Relaxed surfaces of TeGa16O24F6 (P-3)

Miller indices refer to the conventional cell with roughly a = 5.0 Å, c = 22.1 Å. A slab's termination, or an adsorbate's site, needn't be the most stable one. Unless it was free, the lattice is the bulk crystal's, which may come from another functional.

A (0001) slab (6 F, 16 Ga, 24 O and 1 Te atoms), relaxed in r2SCAN+rVV10:
47
Lattice="4.9833 0 0 -2.4917 4.3157 0 0 0 33.9559" pbc="T T F"
F 0.853 1.639 7.139
F -1.499 2.757 7.139
F 0.646 4.235 7.139
Ga 2.492 1.439 7.978
Ga 0 2.877 8.384
O 1.739 0.109 9.291
O 4.02 1.452 9.291
O 1.716 2.755 9.291
Ga 0 0 10.086
Ga 2.492 1.439 10.737
O 3.48 0 11.519
O 0.751 1.302 11.519
O -1.74 3.014 11.519
Ga 0 2.877 12.302
Ga 0 0 12.951
O -0.795 1.582 13.734
O 1.519 2.837 13.734
O -0.724 4.213 13.734
Ga 2.492 1.439 14.664
Ga 0 2.877 15.075
O 3.378 0.062 15.895
O 0.856 1.36 15.895
O 3.241 2.894 15.895
Te 0 0 16.978
O -0.749 1.421 18.061
O 1.635 2.956 18.061
O -0.886 4.254 18.061
Ga 2.492 1.439 18.881
Ga 0 2.877 19.292
O 3.216 0.103 20.222
O 0.973 1.479 20.222
O 3.286 2.734 20.222
Ga 0 0 21.005
Ga 2.492 1.439 21.654
O 1.504 0 22.437
O -0.752 1.302 22.437
O 1.74 3.013 22.437
Ga 0 2.877 23.219
Ga 0 0 23.87
O 0.775 1.56 24.665
O -1.528 2.864 24.665
O 0.753 4.207 24.665
Ga 2.492 1.439 25.572
Ga 0 2.877 25.977
F 1.846 0.081 26.817
F 3.991 1.558 26.817
F 1.639 2.677 26.817

A (0001) slab (12 F, 32 Ga, 48 O and 2 Te atoms), relaxed in r2SCAN+rVV10 with the first 48 atoms held:
94
Lattice="4.9833 0 0 -2.4917 4.3157 0 0 0 56.0776" pbc="T T F"
Te 0 0 16.978
O -0.747 1.419 18.058
O 1.636 2.96 18.058
O -0.89 4.253 18.058
Ga 2.492 1.439 18.88
Ga 0 2.877 19.291
O 3.215 0.103 20.225
O 0.973 1.48 20.225
O 3.287 2.733 20.225
Ga 0 0 21.012
Ga 2.492 1.439 21.658
O 1.503 0.001 22.446
O 4.231 1.301 22.446
O 1.741 3.014 22.446
Ga 0 2.877 23.233
Ga 0 0 23.882
O 0.773 1.564 24.679
O -1.524 2.864 24.679
O 0.751 4.203 24.679
Ga 2.492 1.439 25.574
Ga 0 2.877 26.008
F 1.821 0.088 26.826
F 3.997 1.533 26.826
F 1.658 2.695 26.826
F 0.834 1.621 29.252
F -1.505 2.783 29.252
F 0.671 4.227 29.252
Ga 2.492 1.439 30.069
Ga 0 2.877 30.504
O 1.741 0.112 31.399
O 4.016 1.452 31.399
O 1.718 2.752 31.399
Ga 0 0 32.196
Ga 2.492 1.439 32.845
O 0.751 1.302 33.631
O -1.74 3.015 33.631
O 0.989 4.315 33.631
Ga 0 2.877 34.42
Ga 0 0 35.066
O -0.795 1.583 35.852
O 1.518 2.836 35.852
O -0.724 4.213 35.852
Ga 2.492 1.439 36.787
Ga 0 2.877 37.197
O 3.381 0.063 38.02
O 0.855 1.356 38.02
O 3.238 2.897 38.02
Te 0 0 39.1
F 0.853 1.639 7.139
F -1.499 2.757 7.139
F 0.646 4.235 7.139
Ga 2.492 1.439 7.978
Ga 0 2.877 8.384
O 1.739 0.109 9.291
O 4.02 1.452 9.291
O 1.716 2.755 9.291
Ga 0 0 10.086
Ga 2.492 1.439 10.737
O 3.48 0 11.519
O 0.751 1.302 11.519
O -1.74 3.014 11.519
Ga 0 2.877 12.302
Ga 0 0 12.951
O -0.795 1.582 13.734
O 1.519 2.837 13.734
O -0.724 4.213 13.734
Ga 2.492 1.439 14.664
Ga 0 2.877 15.075
O 3.378 0.062 15.895
O 0.856 1.36 15.895
O 3.241 2.894 15.895
O -0.749 1.421 40.182
O 1.635 2.956 40.182
O -0.886 4.254 40.182
Ga 2.492 1.439 41.003
Ga 0 2.877 41.413
O 3.216 0.103 42.344
O 0.973 1.479 42.344
O 3.286 2.734 42.344
Ga 0 0 43.127
Ga 2.492 1.439 43.775
O 1.504 0 44.559
O -0.752 1.302 44.559
O 1.74 3.013 44.559
Ga 0 2.877 45.34
Ga 0 0 45.991
O 0.775 1.56 46.787
O -1.528 2.864 46.787
O 0.753 4.207 46.787
Ga 2.492 1.439 47.694
Ga 0 2.877 48.099
F 1.846 0.081 48.939
F 3.991 1.558 48.939
F 1.639 2.677 48.939
